Relaxed structures from a DFT study of the aqueous cleavage of the Si-O bond of Si(OH)3-OAl(OH)3⁻ (a cluster model of a silicate of Al) by OH⁻; 3 further explicit waters

They can include metastable forms and fragments. Learned potentials proposed many of the starting structures.

The reactants' complex (1 Al, 13 H, 11 O and 1 Si atoms, charge -2, singlet), relaxed in B3LYP-D4 in a continuum of water:
26
pbc="F F F"
O -0.018 1.223 -1.707
Al -1.549 0.49 -1.163
O -1.773 -1.147 -1.824
O -2.832 1.585 -1.678
O -1.458 0.297 0.562
Si -0.607 -0.121 1.879
O -1.618 -0.038 3.213
O -0.219 -1.739 1.76
O 0.658 0.803 2.176
O 0.935 2.79 0.399
O 0.352 -2.524 -0.825
O 2.96 -0.006 1.333
O 2.131 -0.442 -1.273
H 0.009 1.593 -2.6
H -1.895 -1.224 -2.78
H -3.742 1.277 -1.574
H -2.434 -0.555 3.149
H -0.002 -2.059 0.85
H 0.618 2.336 -0.414
H 0.822 2.084 1.099
H 1.064 -1.865 -1.009
H -0.447 -2.114 -1.247
H 3.147 -0.862 1.747
H 2.052 0.279 1.705
H 1.393 0.2 -1.422
H 2.455 -0.263 -0.357

The products' complex (1 Al, 13 H, 11 O and 1 Si atoms, charge -2, singlet), relaxed in B3LYP-D4 in a continuum of water:
26
pbc="F F F"
O 3.546 1.775 -0.271
Al 1.978 0.981 -0.399
O 0.717 2.005 -1.103
O 1.562 0.482 1.257
O 1.966 -0.427 -1.469
Si -2.133 -0.47 1.152
O -2.984 0.373 0.001
O -1.075 0.583 1.874
O -3.28 -0.821 2.311
O -0.425 -1.722 -1.829
O -1.451 -1.801 0.624
O -1.446 0.818 -2.223
O 1.02 -2.24 1.552
H 3.911 2.166 -1.076
H 0.457 2.789 -0.599
H 2.051 0.896 1.98
H -2.473 0.598 -0.817
H -0.115 0.533 1.627
H -3.761 -0.069 2.687
H 0.465 -1.312 -1.691
H -0.82 -1.778 -0.908
H 0.078 -2.14 1.231
H -1.138 -0.121 -2.233
H -0.668 1.302 -1.838
H 1.355 -1.319 1.485
H 2.662 -1.081 -1.327

An intermediate (1 Al, 13 H, 11 O and 1 Si atoms, charge -2, singlet), relaxed in B3LYP-D4 in a continuum of water:
26
pbc="F F F"
O 2.075 -2.654 -0.23
Al 1.356 -1.18 0.433
O 2.157 0.201 -0.352
O 1.656 -1.182 2.189
O -0.372 -1.138 0.253
Si -1.605 -0.213 -0.307
O -1.366 1.406 -0.815
O -1.961 0.396 1.333
O -3.17 -0.885 -0.366
O 0.141 1.034 2.876
O 0.74 2.561 0.593
O 1.15 0.128 -2.913
O -1.327 -0.692 -2.05
H 2.025 -2.763 -1.189
H 1.812 1.067 -0.059
H 2.579 -1.158 2.473
H -1.161 1.468 -1.759
H -2.663 1.061 1.344
H -3.367 -1.239 -1.244
H 0.738 0.26 2.735
H -0.027 2.227 0.069
H -0.67 0.798 2.345
H 0.237 -0.166 -2.665
H 0.617 2.124 1.467
H -1.193 -1.647 -2.127
H 1.598 0.186 -2.033

An intermediate (1 Al, 13 H, 11 O and 1 Si atoms, charge -2, singlet), relaxed in B3LYP-D4 in a continuum of water:
26
pbc="F F F"
O 2.189 1.159 -1.104
Al 0.527 1.343 -0.554
O -0.506 2.291 -1.619
O 0.528 1.839 1.144
O -0.331 -0.212 -0.48
Si -2.152 -0.552 0.131
O -3.771 -0.946 0.624
O -1.845 -2.177 -0.102
O -1.771 0.197 1.59
O 1.993 -0.104 2.507
O -2.683 0.489 -1.084
O 2.947 -1.24 0.123
O 0.756 -2.486 -0.696
H 2.338 1.103 -2.058
H -0.586 3.245 -1.495
H 0.644 2.765 1.394
H -4.294 -0.156 0.811
H -0.911 -2.421 -0.344
H -0.944 0.719 1.591
H 1.47 0.628 2.107
H 2.363 -0.57 1.722
H -1.996 1.089 -1.437
H 2.154 -1.783 -0.184
H 2.812 -0.382 -0.342
H 0.872 -2.747 -1.621
H 0.199 -1.09 -0.624
